Relaxed point defects in BiSbO4 (I41/a)

Each is one defect in a periodic cell, named by the atoms that it adds and removes. Nearby atoms may have rearranged, and its site needn't be the most stable one. Unless it was free, the lattice is the bulk crystal's, which may come from another functional.

One O vacancy (Bi10O39Sb10), relaxed in r2SCAN:
59
Lattice="-8.0014 -2.6671 5.7461 -8.0014 -2.6671 -5.7461 2.6671 -8.0014 -5.7461" pbc="T T T"
Bi -5.103 -9.281 -10.16
O -6.471 -10.846 -8.353
O -4.325 -8.17 -8.241
Sb -5.32 -6.632 -7.631
Bi -2.705 -9.5 -7.3
Bi -8.15 -9.118 -7.289
Sb -10.398 -12.04 -7.046
O -12.122 -12.674 -6.413
O -8.833 -5.876 -6.392
O -4.006 -5.87 -6.39
O -6.387 -7.506 -6.299
O -9.151 -10.863 -6.202
O -1.58 -7.695 -6.175
O 1.048 -8.208 -5.503
O -6.755 -10.148 -5.268
O -3.716 -8.689 -5.294
O -9.515 -8.189 -5.323
O -6.696 -4.728 -5.346
O -11.778 -10.254 -5.233
Bi -7.617 -6.587 -4.551
Sb -5.258 -9.369 -4.427
Sb -5.151 -4.042 -4.37
Bi -2.699 -6.851 -4.314
Sb -10.421 -9.362 -4.134
Sb -10.527 -3.911 -4.027
O -5.854 -7.86 -3.46
O -0.788 -7.589 -3.546
O -6.254 -2.633 -3.5
O -9.712 -10.96 -3.403
O -11.742 -8.221 -3.313
O -9.207 -5.205 -3.344
O 1.138 -4.862 -3.316
O -11.91 -4.83 -2.7
O -6.623 -5.356 -2.59
O -7.058 -10.56 -2.513
O -9.138 -8.49 -2.44
O -3.276 -8.038 -2.383
O -14.028 -7.601 -2.427
O -3.301 -2.605 -2.401
O -1.911 -5.275 -2.312
Sb -7.973 -4.216 -1.841
Bi -10.617 -6.998 -1.436
Bi -5.1 -6.766 -1.341
Sb -8.013 -9.604 -1.169
Sb -2.55 -3.853 -1.146
O -4.164 -4.777 -0.676
O -6.893 -3.126 -0.672
O -8.858 -5.346 -0.546
O -7.001 -8.123 -0.433
O -12.308 -5.523 -0.067
O -6.298 -5.763 0.407
O -3.32 -2.526 0.435
O -9.475 -7.635 0.504
Sb -7.929 -6.576 1.035
Bi -5.327 -3.972 1.256
Bi -10.473 -3.954 1.499
O -8.65 -5.226 2.189
O -7.044 -2.727 2.298
Bi -7.859 -3.957 4.176
